Relaxed crystal structures

CdAl4Sb4S (Cm), relaxed in r2SCAN+rVV10:
{"group": "Cm", "cell": {"a": 14.179, "b": 4.333, "c": 10.496, "beta": 119.12}, "sites": [["Cd", "2a", 0.98, 0, 0.97], ["Al", "2a", 0.1997, 0, 0.7875], ["Al", "2a", 0.3851, 0, 0.6006], ["Al", "2a", 0.5817, 0, 0.388], ["Al", "2a", 0.7865, 0, 0.1922], ["S", "2a", 0.3735, 0, 0.8146], ["Sb", "2a", 0.5892, 0, 0.6467], ["Sb", "2a", 0.7867, 0, 0.4473], ["Sb", "2a", -0.0149, 0, 0.2371], ["Sb", "2a", 0.194, 0, 0.0349]]}
